Relaxed structures from a DFT study of interstitial H in amorphous In-Ga-Zn oxide (In:Ga:Zn = 2:2:1)

They can include metastable forms and reference structures, such as a clean host or a free molecule. Learned potentials proposed many of the starting structures, and made any amorphous part.

A periodic cell (Ga28HIn28O98Zn14, charge +1), relaxed in r2SCAN:
169
Lattice="12.9176 0 0 0 12.9176 0 0 0 12.9176" pbc="T T T"
O 7.615 7.862 0.039
O 4.952 0.821 0.142
Ga 8.569 11.552 0.212
O 0.847 11.432 0.277
Ga 9.151 3.48 0.394
Ga 1.366 6.843 0.393
In 1.102 0.563 0.513
O 3.884 3.782 0.599
O 0.795 2.615 0.7
In 4.383 5.872 0.658
In 9.114 6.551 0.701
O 1.915 8.575 0.742
Ga 11.805 11.079 0.925
O 7.69 0.024 1.025
In 12.113 3.997 1.037
O 11.889 0.077 1.144
O 10.624 2.372 1.055
O 12.535 6.314 1.077
O 9.93 10.716 1.126
Ga 3.728 9.37 1.3
O 7.646 2.84 1.446
O 10.116 4.823 1.461
O 4.864 7.828 1.488
O 4.755 11.15 1.466
Ga 6.665 8.001 1.626
O 2.371 5.838 1.697
Zn 4.191 0.17 1.81
In 2.22 3.686 1.795
O 7.52 6.424 2.24
O 2.346 0.497 2.267
O 10.161 7.669 2.268
Zn 9.319 9.393 2.372
Zn 1.151 9.236 2.465
O 12.424 10.237 2.488
O 7.349 9.394 2.595
In 6.924 4.316 2.746
O 5.037 5.102 2.749
Ga 11.768 6.927 2.739
In 7.565 1.131 2.765
O 0.421 4.291 2.785
In 11.354 1.202 2.932
O 2.923 9.808 2.886
In 6.09 11.041 3.049
O 5.566 0.373 3.187
O 9.441 0.563 3.401
H 3.996 2.506 3.381
Zn 10.072 4.554 3.382
O 0.335 7.719 3.636
O 3.098 2.748 3.655
Ga 1.985 1.165 3.917
O 10.982 2.987 3.927
In 1.647 6.048 3.892
O 9.915 10.408 3.965
O 11.493 5.702 4.137
Zn 8.121 6.837 4.082
O 3.352 7.221 4.122
Ga 11.817 10.657 4.141
O 0.259 1.761 4.199
O 6.95 2.573 4.235
O 8.356 4.826 4.214
Ga 4.825 6.177 4.233
O 7.47 11.792 4.421
Ga 12.637 3.691 4.488
Ga 9.277 12.089 4.509
O 11.849 12.467 4.504
O 6.236 7.292 4.653
In 3.494 9.224 4.799
O 5.07 10.554 4.817
Zn 5.673 1.197 4.927
O 1.429 4.323 5.13
O 9.371 7.378 5.361
O 1.601 9.826 5.447
O 1.899 0.353 5.587
O 4.493 5.101 5.74
O 11.737 9.663 5.685
Ga 12.898 0.428 5.816
In 8.183 3.454 5.797
Zn 3.238 3.559 5.751
In 9.504 9.332 5.766
Zn 10.618 5.915 5.949
In 0.261 8.178 5.976
O 4.373 1.907 6.138
O 1.628 6.645 6.233
In 6.435 11.255 6.213
O 9.523 11.739 6.284
O 11.947 4.143 6.352
Ga 6.21 7.925 6.369
O 6.721 0.466 6.549
O 9.498 2.015 6.54
O 7.425 9.328 6.625
O 4.441 8.461 6.769
O 9.304 4.82 7.025
Ga 1.4 10.625 7.101
O 12.262 1.48 7.22
O 6.511 3.582 7.163
O 11.813 6.983 7.212
O 0.025 11.862 7.209
In 3.179 0.614 7.289
Ga 10.961 2.886 7.309
In 0.793 4.91 7.274
Ga 5.469 5.098 7.314
O 6.797 6.428 7.323
Zn 11.126 11.131 7.378
O 2.434 3.545 7.545
In 8.883 0.327 7.639
Ga 6.008 1.893 7.638
In 3.088 7.15 7.737
O 2.877 11.472 7.747
O 10.052 9.53 7.82
O 1.257 8.941 7.938
O 5.676 10.977 8.116
Ga 8.292 5.719 8.276
Ga 10.689 7.858 8.346
O 4.748 1.073 8.707
O 4.513 5.859 8.662
In 8.037 9.377 8.728
O 9.016 7.311 8.809
O 8.079 11.547 8.825
O 10.646 12.479 8.819
O 7.548 1.482 8.861
O 1.639 6.177 8.947
In 4.012 10.159 8.91
In 12.585 0.358 9.046
O 1.889 1.058 8.986
O 10.465 3.052 9.11
Ga 1.983 2.941 9.201
O 0.288 3.716 9.193
In 6.224 12.587 9.347
O 7.721 4.645 9.678
In 0.672 7.853 9.695
O 3.734 8.287 9.715
Zn 8.614 2.861 9.824
O 11.623 8.358 9.848
Zn 5.329 7.021 10.085
O 6.576 8.632 10.074
Zn 9.47 11.661 10.163
O 0.817 11.891 10.241
Ga 11.853 3.256 10.338
O 3.994 11.704 10.428
Ga 2.469 12.764 10.38
O 2.858 3.628 10.632
Zn 2.261 5.442 10.716
O 9.099 9.661 10.752
O 12.138 1.47 10.86
O 1.565 9.28 10.9
O 6.685 12.671 11.275
Ga 6.847 4.687 11.35
Ga 10.674 8.902 11.364
O 6.035 3.004 11.478
O 0.647 6.519 11.504
Ga 3.099 8.503 11.542
Ga 7.482 9.053 11.622
Ga 0.598 10.641 11.584
O 5.599 5.963 11.707
O 8.937 2.274 11.79
O 2.476 0.917 11.852
In 4.015 2.446 11.949
O 11.524 4.21 11.87
O 9.681 12.331 11.878
Zn 11.762 6.123 11.951
O 3.057 6.715 12.067
O 10.331 7.304 12.106
O 11.819 10.115 12.137
In 5.225 11.573 12.329
In 10.733 1.074 12.353
O 4.184 9.655 12.396
In 7.001 1.432 12.466
O 8.215 4.9 12.567
O 7.112 10.503 12.665

A periodic cell (Ga28HIn28O98Zn14, charge +1), relaxed in HSE06:
169
Lattice="12.9176 0 0 0 12.9176 0 0 0 12.9176" pbc="T T T"
O 7.645 7.887 0.05
O 4.946 0.824 0.149
Ga 8.579 11.577 0.202
O 0.819 11.454 0.268
Ga 9.14 3.482 0.384
Ga 1.366 6.842 0.395
In 1.114 0.562 0.555
O 3.852 3.799 0.604
O 0.788 2.6 0.745
In 4.375 5.874 0.655
In 9.124 6.549 0.689
O 1.929 8.572 0.725
Ga 11.801 11.093 0.929
O 7.73 0.081 0.987
O 10.606 2.368 1.036
In 12.1 3.973 1.04
O 12.543 6.305 1.074
O 9.928 10.745 1.133
O 11.886 0.091 1.16
Ga 3.749 9.362 1.307
O 10.119 4.819 1.445
O 7.642 2.873 1.451
O 4.881 7.821 1.468
O 4.786 11.135 1.482
Ga 6.678 7.988 1.624
O 2.366 5.841 1.697
Zn 4.221 0.155 1.831
In 2.2 3.704 1.802
O 7.535 6.416 2.229
O 10.174 7.676 2.238
O 2.367 0.469 2.29
Zn 9.322 9.397 2.362
Zn 1.153 9.237 2.454
O 12.429 10.252 2.49
O 7.344 9.388 2.587
In 7.575 1.162 2.731
O 5.055 5.107 2.746
Ga 11.764 6.916 2.727
O 0.407 4.302 2.778
In 6.929 4.326 2.756
In 11.335 1.176 2.946
O 2.933 9.776 2.887
In 6.085 11.011 3.089
O 5.626 0.345 3.19
O 9.413 0.544 3.414
H 3.977 2.525 3.366
Zn 10.073 4.539 3.367
O 3.079 2.748 3.638
O 0.33 7.707 3.625
Ga 1.984 1.159 3.924
O 10.998 2.974 3.895
In 1.637 6.058 3.891
O 9.915 10.403 3.971
O 11.471 5.701 4.125
Zn 8.111 6.826 4.086
O 3.347 7.199 4.129
Ga 11.809 10.664 4.14
O 0.266 1.76 4.208
O 6.966 2.567 4.232
O 8.361 4.813 4.213
Ga 4.822 6.163 4.238
Ga 12.644 3.682 4.479
O 7.457 11.69 4.483
Ga 9.237 12.066 4.511
O 11.87 12.471 4.495
O 6.234 7.273 4.657
In 3.487 9.197 4.802
O 5.038 10.546 4.837
Zn 5.698 1.189 4.928
O 1.43 4.342 5.112
O 9.364 7.404 5.342
O 1.612 9.805 5.46
O 1.902 0.358 5.597
O 4.51 5.079 5.735
O 11.742 9.664 5.677
Ga 12.906 0.427 5.818
In 8.177 3.459 5.803
Zn 3.24 3.553 5.752
In 9.5 9.339 5.771
Zn 10.604 5.932 5.933
In 0.259 8.183 5.989
O 4.362 1.877 6.122
In 6.39 11.216 6.249
O 11.965 4.129 6.344
O 1.62 6.655 6.252
O 9.551 11.754 6.277
Ga 6.208 7.903 6.372
O 6.713 0.43 6.554
O 9.489 2.028 6.552
O 7.412 9.311 6.649
O 4.436 8.415 6.735
O 9.294 4.828 7.011
Ga 1.406 10.623 7.099
O 12.255 1.467 7.223
O 6.498 3.566 7.157
O 11.798 6.994 7.19
O 0.036 11.86 7.206
In 3.187 0.597 7.294
Ga 10.969 2.885 7.303
In 0.799 4.915 7.261
Ga 5.465 5.093 7.318
O 6.798 6.41 7.321
Zn 11.136 11.127 7.365
O 2.429 3.566 7.541
In 8.893 0.317 7.624
Ga 6.018 1.873 7.627
In 3.085 7.163 7.747
O 2.881 11.465 7.748
O 10.049 9.526 7.812
O 1.234 8.952 7.945
O 5.656 10.96 8.158
Ga 8.293 5.717 8.275
Ga 10.691 7.859 8.341
O 4.768 1.044 8.686
O 4.515 5.882 8.652
In 8.042 9.364 8.733
O 7.564 1.467 8.843
O 9.023 7.306 8.798
O 8.085 11.534 8.813
O 10.649 12.475 8.806
O 1.636 6.199 8.948
In 12.574 0.36 9.041
O 1.904 1.071 8.986
In 3.98 10.206 8.983
O 10.474 3.08 9.097
Ga 1.988 2.953 9.193
O 0.297 3.725 9.188
In 6.257 12.585 9.329
O 7.714 4.643 9.674
In 0.68 7.866 9.702
O 3.726 8.32 9.734
Zn 8.624 2.866 9.809
O 11.63 8.344 9.841
Zn 5.319 7.039 10.101
O 6.604 8.624 10.086
Zn 9.491 11.643 10.15
O 0.802 11.922 10.249
Ga 11.86 3.263 10.326
Ga 2.443 12.804 10.411
O 3.943 11.723 10.474
O 2.865 3.628 10.627
Zn 2.267 5.451 10.709
O 9.117 9.655 10.746
O 12.105 1.474 10.836
O 1.553 9.302 10.902
O 6.637 12.684 11.262
Ga 6.847 4.689 11.351
Ga 10.687 8.889 11.359
O 6.018 3.015 11.499
O 0.658 6.539 11.507
Ga 3.071 8.518 11.576
Ga 7.502 9.065 11.627
Ga 0.577 10.661 11.578
O 5.603 5.962 11.717
O 8.921 2.279 11.781
O 2.457 0.949 11.882
O 11.563 4.201 11.869
O 9.687 12.344 11.861
In 4.003 2.461 11.973
Zn 11.78 6.113 11.963
O 3.066 6.721 12.066
O 10.347 7.297 12.102
O 11.809 10.12 12.135
In 10.723 1.084 12.342
In 5.221 11.579 12.341
In 6.989 1.433 12.435
O 4.175 9.672 12.406
O 8.23 4.908 12.546
O 7.129 10.533 12.638

A periodic cell (Ga28HIn28O98Zn14, charge +1), relaxed in r2SCAN:
169
Lattice="12.9176 0 0 0 12.9176 0 0 0 12.9176" pbc="T T T"
O 7.625 7.86 0.031
O 4.931 0.815 0.117
Ga 8.566 11.561 0.23
O 0.855 11.443 0.277
Ga 9.19 3.47 0.435
Ga 1.406 6.826 0.405
In 1.11 0.58 0.528
O 3.907 3.797 0.562
In 4.404 5.871 0.652
In 9.123 6.548 0.709
O 1.941 8.567 0.741
O 0.895 2.639 0.769
Ga 11.807 11.082 0.92
O 10.699 2.389 1.071
In 12.203 4.003 1.068
O 12.573 6.313 1.098
O 9.938 10.716 1.123
O 7.662 12.908 1.09
O 11.897 0.077 1.153
Ga 3.751 9.367 1.29
O 4.737 11.149 1.438
O 7.697 2.788 1.486
O 10.166 4.835 1.457
O 4.879 7.823 1.493
Ga 6.678 8.008 1.62
O 2.408 5.81 1.697
Zn 4.136 0.183 1.776
In 2.382 3.607 1.937
O 7.533 6.433 2.247
O 2.302 0.464 2.291
O 10.17 7.684 2.267
Zn 1.169 9.262 2.446
Zn 9.312 9.401 2.369
O 12.434 10.241 2.48
O 7.346 9.409 2.586
In 6.938 4.311 2.709
O 5.051 5.115 2.743
Ga 11.775 6.952 2.74
O 0.51 4.3 2.831
In 7.511 1.072 2.881
In 11.371 1.219 2.942
O 2.943 9.801 2.884
In 6.077 11.069 3.013
O 5.485 0.394 3.151
O 9.454 0.632 3.448
Zn 10.095 4.569 3.37
O 0.348 7.743 3.632
O 3.204 2.654 3.755
In 1.646 6.061 3.839
Ga 2.021 1.208 3.94
O 11.022 3.019 3.916
O 9.918 10.426 3.951
O 11.509 5.726 4.141
Zn 8.122 6.821 4.092
O 3.354 7.221 4.141
Ga 11.818 10.666 4.127
O 6.833 2.641 4.202
O 8.378 4.806 4.2
Ga 4.83 6.18 4.23
O 0.271 1.768 4.258
O 7.48 11.885 4.323
Zn 5.049 1.793 4.394
Ga 12.662 3.706 4.504
Ga 9.297 12.112 4.502
O 11.855 12.472 4.512
O 6.245 7.275 4.676
In 3.512 9.236 4.8
O 5.114 10.533 4.796
O 1.39 4.415 5.213
O 9.364 7.395 5.366
O 1.634 9.857 5.473
O 1.926 0.373 5.628
Zn 3.199 3.609 5.594
O 4.476 5.098 5.749
O 11.738 9.658 5.661
Ga 0.002 0.425 5.82
In 8.177 3.427 5.774
In 9.495 9.357 5.757
Zn 10.575 5.913 5.923
In 0.281 8.216 5.946
O 4.396 1.954 6.189
In 6.444 11.349 6.156
O 1.657 6.712 6.254
O 9.513 11.713 6.275
O 11.928 4.146 6.369
Ga 6.23 7.961 6.373
O 9.532 2.01 6.511
O 6.874 0.432 6.634
O 7.429 9.376 6.618
O 4.461 8.492 6.781
O 9.287 4.819 7.007
H 1.391 2.74 7.074
Ga 1.395 10.628 7.138
O 12.354 1.534 7.24
O 6.541 3.584 7.156
O 11.858 6.917 7.217
O 0.016 11.869 7.211
In 3.237 0.549 7.302
Ga 10.959 2.879 7.32
In 0.611 5.141 7.31
Ga 5.5 5.098 7.297
O 2.125 3.275 7.436
O 6.793 6.457 7.353
Zn 11.119 11.13 7.38
Ga 5.978 1.859 7.47
In 8.867 0.332 7.63
In 3.119 7.173 7.738
O 10.095 9.502 7.807
O 2.865 11.45 7.815
O 1.178 8.952 7.947
O 5.671 11.086 8.073
Ga 8.296 5.711 8.279
Ga 10.72 7.83 8.341
O 4.497 5.82 8.639
O 4.775 1.092 8.673
In 8.074 9.379 8.721
O 9.04 7.302 8.792
O 10.647 12.485 8.811
O 7.588 1.503 8.885
O 1.649 6.176 8.938
In 4.103 10.168 8.922
O 8.107 11.522 8.856
O 1.886 1.035 8.998
In 12.581 0.335 9.057
O 10.46 3.069 9.114
O 0.269 3.78 9.236
Ga 1.877 2.881 9.305
In 6.298 12.664 9.332
O 7.749 4.661 9.706
In 0.692 7.866 9.718
O 3.748 8.283 9.69
Zn 8.601 2.851 9.849
O 11.63 8.311 9.86
O 6.581 8.639 10.05
Zn 5.349 7.003 10.061
Zn 9.473 11.68 10.186
O 0.81 11.876 10.249
Ga 11.819 3.268 10.36
Ga 2.467 12.738 10.398
O 2.92 3.644 10.545
O 3.992 11.694 10.455
Zn 2.275 5.442 10.723
O 9.114 9.646 10.754
O 12.147 1.482 10.857
O 1.595 9.282 10.911
O 6.704 12.701 11.285
Ga 6.867 4.681 11.371
Ga 10.681 8.886 11.369
O 6.064 2.998 11.505
O 0.671 6.51 11.51
Ga 3.133 8.496 11.532
Ga 7.486 9.052 11.61
Ga 0.61 10.631 11.598
O 5.616 5.965 11.69
O 2.447 0.959 11.822
O 8.967 2.277 11.83
In 4.034 2.448 11.931
O 11.558 4.209 11.903
O 9.694 12.337 11.902
Zn 11.787 6.121 11.978
O 3.08 6.71 12.057
O 10.349 7.291 12.121
O 11.833 10.096 12.141
In 5.243 11.58 12.314
In 10.752 1.08 12.371
O 4.236 9.625 12.382
In 7.014 1.434 12.534
O 8.202 4.88 12.63
O 7.123 10.506 12.648

A periodic cell (Ga28HIn28O98Zn14, charge +1), relaxed in HSE06:
169
Lattice="12.9176 0 0 0 12.9176 0 0 0 12.9176" pbc="T T T"
O 7.658 7.888 0.048
O 4.928 0.816 0.117
Ga 8.576 11.584 0.217
O 0.824 11.464 0.263
Ga 9.179 3.475 0.424
Ga 1.406 6.824 0.406
In 1.114 0.579 0.569
O 3.877 3.806 0.571
In 4.397 5.869 0.653
In 9.134 6.547 0.699
O 1.956 8.563 0.725
O 0.882 2.623 0.817
Ga 11.803 11.095 0.922
O 7.704 0.053 1.041
O 10.68 2.385 1.055
In 12.191 3.984 1.074
O 12.582 6.304 1.099
O 9.934 10.746 1.13
O 11.89 0.091 1.165
Ga 3.774 9.36 1.297
O 10.171 4.831 1.443
O 7.691 2.831 1.486
O 4.895 7.815 1.473
O 4.771 11.137 1.454
Ga 6.69 7.997 1.623
O 2.405 5.811 1.697
Zn 4.165 0.172 1.789
In 2.365 3.616 1.945
O 7.549 6.425 2.238
O 10.18 7.692 2.241
O 2.322 0.445 2.307
Zn 1.171 9.266 2.434
Zn 9.311 9.408 2.36
O 12.439 10.259 2.481
O 7.337 9.406 2.583
In 6.944 4.327 2.724
O 5.068 5.121 2.743
Ga 11.77 6.944 2.731
In 7.517 1.116 2.827
O 0.503 4.311 2.826
O 2.955 9.767 2.884
In 11.342 1.196 2.951
O 5.535 0.388 3.15
In 6.064 11.045 3.06
Zn 10.097 4.552 3.356
O 9.417 0.61 3.456
O 0.343 7.735 3.623
O 3.2 2.652 3.748
In 1.634 6.069 3.818
Ga 2.023 1.205 3.944
O 11.041 3.005 3.885
O 9.915 10.425 3.957
O 11.49 5.724 4.128
Zn 8.116 6.812 4.096
O 3.347 7.194 4.147
Ga 11.807 10.679 4.123
O 6.848 2.642 4.198
O 8.386 4.797 4.203
Ga 4.826 6.164 4.24
O 0.283 1.775 4.27
Zn 5.064 1.795 4.385
O 7.454 11.787 4.394
Ga 12.671 3.701 4.496
Ga 9.245 12.089 4.504
O 11.876 12.484 4.494
O 6.245 7.253 4.678
In 3.504 9.203 4.804
O 5.074 10.529 4.822
O 1.392 4.447 5.194
O 9.366 7.42 5.347
O 1.647 9.84 5.483
O 1.93 0.381 5.635
Zn 3.191 3.61 5.586
O 11.745 9.661 5.647
Ga 0.008 0.433 5.816
In 8.173 3.436 5.782
O 4.491 5.076 5.753
In 9.498 9.364 5.764
Zn 10.567 5.931 5.909
In 0.285 8.227 5.961
O 4.395 1.926 6.18
In 6.402 11.293 6.203
O 1.654 6.731 6.289
O 9.544 11.725 6.268
O 11.949 4.138 6.362
Ga 6.233 7.932 6.375
O 9.521 2.023 6.519
O 7.425 9.349 6.636
O 6.857 0.367 6.679
O 4.46 8.433 6.743
O 9.284 4.826 6.997
H 1.379 2.752 7.077
O 6.531 3.557 7.148
Ga 1.398 10.635 7.13
O 12.347 1.529 7.241
O 11.853 6.921 7.202
O 0.026 11.879 7.199
In 3.23 0.544 7.309
Ga 10.963 2.883 7.311
Ga 5.505 5.083 7.305
In 0.608 5.16 7.3
O 6.8 6.43 7.344
Ga 5.967 1.832 7.445
O 2.115 3.285 7.425
Zn 11.133 11.128 7.369
In 8.876 0.321 7.615
In 3.135 7.167 7.752
O 10.098 9.497 7.801
O 2.873 11.447 7.802
O 1.12 8.985 7.953
O 5.67 11.022 8.136
Ga 8.304 5.709 8.28
Ga 10.726 7.831 8.336
O 4.51 5.828 8.641
O 4.788 1.054 8.653
In 8.074 9.367 8.727
O 9.048 7.299 8.778
O 8.124 11.504 8.845
O 10.656 12.483 8.798
O 7.617 1.485 8.874
O 1.647 6.197 8.939
In 12.57 0.344 9.048
O 1.893 1.053 9.005
In 4.055 10.215 8.999
O 10.472 3.1 9.101
O 0.278 3.793 9.232
Ga 1.883 2.9 9.297
In 6.336 12.654 9.296
O 7.742 4.66 9.699
In 0.701 7.884 9.716
O 3.736 8.309 9.705
Zn 8.613 2.856 9.827
O 11.636 8.285 9.858
Zn 5.344 7.018 10.088
O 6.616 8.617 10.069
Zn 9.502 11.659 10.172
Ga 11.827 3.277 10.349
O 0.79 11.908 10.254
Ga 2.434 12.781 10.432
O 2.92 3.644 10.548
O 3.925 11.706 10.506
Zn 2.277 5.453 10.721
O 9.134 9.639 10.749
O 12.116 1.488 10.835
O 1.582 9.303 10.912
O 6.648 12.708 11.255
Ga 6.871 4.684 11.372
Ga 10.693 8.871 11.364
O 6.047 3.011 11.523
O 0.684 6.533 11.513
Ga 3.101 8.509 11.568
Ga 7.509 9.062 11.617
Ga 0.586 10.651 11.586
O 5.623 5.961 11.709
O 8.954 2.283 11.82
O 2.424 0.992 11.856
O 11.599 4.202 11.903
O 9.698 12.352 11.883
In 4.024 2.46 11.955
Zn 11.806 6.113 11.988
O 3.09 6.714 12.057
O 10.367 7.284 12.123
O 11.821 10.101 12.136
In 5.237 11.585 12.32
In 10.742 1.091 12.36
O 4.224 9.64 12.39
In 7.006 1.43 12.481
O 8.226 4.892 12.601
O 7.14 10.536 12.62

A periodic cell (Ga28HIn28O98Zn14, charge -1), relaxed in r2SCAN:
169
Lattice="12.9176 0 0 0 12.9176 0 0 0 12.9176" pbc="T T T"
O 4.964 0.819 0.068
O 7.616 7.875 0.068
O 0.848 11.549 0.232
Ga 8.57 11.567 0.231
In 1.025 0.738 0.296
O 0.809 2.819 0.413
Ga 9.176 3.492 0.442
Ga 1.384 6.821 0.416
O 3.91 3.755 0.612
In 4.351 5.832 0.7
In 9.119 6.569 0.745
O 1.914 8.572 0.757
Ga 11.828 11.119 0.913
In 12.173 4.058 1.01
O 7.712 0.035 1.061
O 11.871 0.108 1.125
O 10.675 2.414 1.079
O 12.542 6.333 1.116
O 9.948 10.719 1.119
Ga 3.73 9.368 1.294
O 4.667 11.197 1.435
O 7.69 2.816 1.488
O 10.145 4.849 1.488
O 4.854 7.819 1.498
Zn 4.094 0.277 1.742
O 2.36 5.763 1.679
Ga 6.649 8.014 1.653
O 2.341 1.104 1.899
In 2.319 3.352 1.894
O 7.535 6.455 2.277
O 10.155 7.732 2.285
Zn 9.264 9.437 2.375
Zn 1.163 9.229 2.487
O 12.46 10.288 2.482
O 7.297 9.453 2.582
In 6.941 4.322 2.723
O 0.496 4.173 2.77
O 5.065 5.129 2.75
Ga 11.753 6.974 2.753
In 7.53 1.098 2.86
In 11.395 1.193 2.942
O 2.944 9.771 2.904
In 6.013 11.122 3.023
O 5.521 0.422 3.073
O 9.458 0.618 3.439
Zn 10.146 4.516 3.403
O 0.359 7.722 3.632
In 1.635 5.992 3.75
H 2.991 12.564 3.811
Ga 2.171 0.995 3.941
O 3.212 2.616 3.871
O 11.052 2.962 3.982
O 9.904 10.425 3.962
O 0.347 1.649 4.124
O 11.502 5.738 4.117
Zn 8.132 6.802 4.123
O 3.328 7.179 4.146
Ga 11.81 10.664 4.135
O 6.827 2.643 4.206
O 8.403 4.792 4.198
Zn 5.014 1.806 4.346
Ga 4.813 6.149 4.263
O 7.465 11.888 4.338
Ga 12.746 3.569 4.477
Ga 9.288 12.117 4.524
O 11.805 12.461 4.55
O 6.235 7.267 4.668
In 3.509 9.193 4.818
O 5.115 10.498 4.812
O 1.384 4.402 5.145
O 9.373 7.363 5.397
O 1.64 9.836 5.492
O 11.745 9.613 5.635
Zn 3.16 3.521 5.694
Ga 12.881 0.468 5.837
O 1.809 0.557 5.848
In 8.146 3.44 5.783
O 4.501 5.06 5.758
In 9.525 9.328 5.767
Zn 10.652 5.887 5.939
In 0.3 8.175 5.992
O 4.495 1.849 6.201
In 6.455 11.304 6.17
O 1.672 6.673 6.307
O 9.51 11.708 6.293
O 11.951 4.143 6.361
Ga 6.233 7.925 6.374
O 9.48 2.028 6.519
O 7.442 9.335 6.614
O 6.894 0.348 6.74
O 4.46 8.439 6.793
O 9.313 4.8 7.023
Ga 1.382 10.647 7.141
O 12.172 1.485 7.235
O 6.552 3.552 7.204
O 11.831 6.953 7.221
O 12.904 11.856 7.227
In 3.218 0.59 7.324
Ga 10.915 2.927 7.309
In 0.777 4.949 7.278
Ga 5.491 5.054 7.317
O 6.813 6.405 7.31
Zn 11.112 11.136 7.411
Ga 5.974 1.818 7.477
O 2.447 3.613 7.53
In 8.903 0.34 7.663
In 3.143 7.082 7.767
O 10.088 9.513 7.825
O 2.875 11.446 7.815
O 1.12 8.988 7.962
O 5.719 10.973 8.105
Ga 8.305 5.709 8.274
Ga 10.71 7.839 8.351
O 4.784 1.059 8.716
O 4.572 5.827 8.688
In 8.05 9.377 8.729
O 9.023 7.311 8.796
O 7.62 1.489 8.928
In 4.08 10.141 8.911
O 8.13 11.501 8.866
O 10.656 12.483 8.853
In 12.592 0.384 9.04
O 1.883 1.082 8.976
O 1.655 6.191 8.992
O 10.472 3.071 9.127
Ga 2.011 2.961 9.175
O 0.311 3.731 9.218
In 6.317 12.623 9.306
O 7.762 4.683 9.721
In 0.685 7.869 9.709
O 3.748 8.269 9.71
Zn 8.616 2.872 9.847
O 11.613 8.29 9.89
Zn 5.354 7.003 10.114
O 6.593 8.622 10.088
Zn 9.484 11.666 10.2
O 0.829 11.897 10.212
Ga 2.501 12.753 10.317
Ga 11.865 3.271 10.35
O 3.992 11.661 10.44
O 2.919 3.657 10.584
Zn 2.238 5.426 10.754
O 9.113 9.651 10.783
O 12.152 1.477 10.891
O 1.585 9.285 10.922
O 6.716 12.662 11.264
Ga 6.869 4.699 11.385
Ga 10.689 8.91 11.394
O 6.076 3.016 11.496
O 0.646 6.518 11.534
Ga 3.122 8.487 11.54
Ga 7.488 9.062 11.643
Ga 0.63 10.672 11.58
O 2.511 0.957 11.737
O 5.607 5.963 11.739
O 8.947 2.297 11.833
O 11.447 4.248 11.842
In 4.04 2.471 11.922
Zn 11.751 6.139 11.929
O 9.696 12.342 11.905
O 3.062 6.71 12.081
O 11.854 10.124 12.139
O 10.34 7.327 12.162
In 5.221 11.593 12.309
In 10.712 1.112 12.372
O 4.223 9.622 12.392
In 7.014 1.422 12.485
O 8.206 4.91 12.637
O 7.113 10.515 12.679
